V11Ir (Immm)

V11Ir was derived from V11Co (Immm; itself a constructed crystal) by replacing Co by Mn, then replacing Mn by Ir.

How was it computed?
r2SCAN: meta-GGA DFT, gave the structure
HSE06: hybrid DFT, relaxed for itself
PBEsol: plane-wave DFT, relaxed for itself
PET-OMat-S: machine-learned potential, relaxed for itself

Computing times, on virtual CPUs of a shared AMD EPYC server
Method | k-points | One run
r2SCAN | 8×8×8 | 2.1 min on 1 CPU
PBEsol | 8×8×8 | 80 s on 1 CPU
r2SCAN+rVV10 | 8×8×8 | 79 s on 1 CPU
HSE06 | 8×8×8 | 65 s on 16 CPUs
PET-OMat-S | n/a | under 1 s on 1 CPU
One run is the wall time to compute the 12-atom cell from scratch, at fixed geometry with those k-points, plus any analysis of its bands, orbitals and charges, which differs between methods.

HSE06 tends to make a metal's bands too wide and its moments too large, so a GGA is often nearer to measurement. The density of states is a broadened average over interpolated bands, and can be 20% or more from the value at the Fermi level itself.

Where are the atoms?
data_V11Ir
_symmetry_space_group_name_H-M 'Immm'
_symmetry_Int_Tables_number 71
_cell_length_a 4.241
_cell_length_b 5.966
_cell_length_c 12.547
_cell_angle_alpha 90
_cell_angle_beta 90
_cell_angle_gamma 90
loop_
_atom_site_label
_atom_site_fract_x
_atom_site_fract_y
_atom_site_fract_z
V1 0 0 0
V2 0.5 0.2462 0
V3 0 0 0.3315
V4 0.5 0 0.1651
V5 0 0.2478 0.1683
Ir1 0 0.5 0

What does the calculation predict?
Property | r2SCAN | HSE06 | PBEsol | PET-OMat-S
Formation energy (eV/atom) | −0.210 | −0.241 | −0.190 | −0.190
Volume per atom (Å³) | 13.23 | 13.01 | 12.95 | 13.43
Bulk modulus (GPa) | 214 | n/a | 217 | 191
Density of states within 0.4 eV of E_F (states/eV per atom) | 1.20 | 0.91 | 1.22 | n/a
Shear modulus (GPa) | 60 | n/a | 63 | 45
Debye temperature from elasticity (K) | 393 | n/a | 399 | 340
Highest phonon at Γ (cm⁻¹) | n/a | n/a | 303 | 287

It has no band gap in r2SCAN, and the states at the Fermi level are mainly V d. It has none in HSE06 either.

What is known of its stability?
At 0 K, PBEsol finds no imaginary vibration at the zone centre.